Relaxed crystal structures

K3In3Si20 (Pm-3n), relaxed in r2SCAN:
{"group": "Pm-3n", "cell": {"a": 10.567}, "sites": [["K", "6d", 0.25, 0.5, 0], ["In", "6c", 0.25, 0, 0.5], ["Si", "16i", 0.1831, 0.1831, 0.1831], ["Si", "24k", 0, 0.293, 0.1133]]}

K3In3Ge12Si8 (Pm-3n), relaxed in r2SCAN:
{"group": "Pm-3n", "cell": {"a": 10.759}, "sites": [["K", "6d", 0.25, 0.5, 0], ["In", "6c", 0.25, 0, 0.5], ["Si", "16i", 0.1842, 0.1842, 0.1842], ["Ge", "24k", 0, 0.2941, 0.116]]}

Na4Al4Ge12Si7 (I-43m), relaxed in r2SCAN:
{"group": "I-43m", "cell": {"a": 10.518}, "sites": [["Na", "8c", 0.1831, 0.1831, 0.1831], ["Al", "8c", 0.3658, 0.3658, 0.3658], ["Si", "2a", 0, 0, 0], ["Si", "12d", 0.25, 0.5, 0], ["Ge", "24g", 0.4124, 0.4124, 0.1402]]}

Na4Al4Ge12Si7 (P-43n), relaxed in r2SCAN:
{"group": "P-43n", "cell": {"a": 10.591}, "sites": [["Na", "2a", 0, 0, 0], ["Na", "6c", 0.25, 0.5, 0], ["Si", "6d", 0.25, 0, 0.5], ["Al", "8e", 0.1862, 0.1862, 0.1862], ["Si", "8e", 0.8177, 0.8177, 0.8177], ["Ge", "24i", 0.9972, 0.3103, 0.1181]]}

K4Ga4Ge12Si7 (P-43n), relaxed in r2SCAN:
{"group": "P-43n", "cell": {"a": 10.617}, "sites": [["K", "2a", 0, 0, 0], ["K", "6c", 0.25, 0.5, 0], ["Si", "6d", 0.25, 0, 0.5], ["Ga", "8e", 0.1863, 0.1863, 0.1863], ["Si", "8e", 0.8153, 0.8153, 0.8153], ["Ge", "24i", 0.9986, 0.3076, 0.1199]]}

K6ZnGa4Ge17Si12 (F-43m), relaxed in r2SCAN:
{"group": "F-43m", "cell": {"a": 15.251}, "sites": [["Zn", "4a", 0, 0, 0], ["Ge", "4d", 0.75, 0.75, 0.75], ["K", "4c", 0.25, 0.25, 0.25], ["K", "4b", 0.5, 0.5, 0.5], ["K", "16e", 0.8746, 0.8746, 0.8746], ["Ge", "16e", 0.0927, 0.0927, 0.0927], ["Ga", "16e", 0.6575, 0.6575, 0.6575], ["Si", "48h", 0.0584, 0.0584, 0.2457], ["Ge", "48h", 0.6913, 0.6913, 0.5021]]}
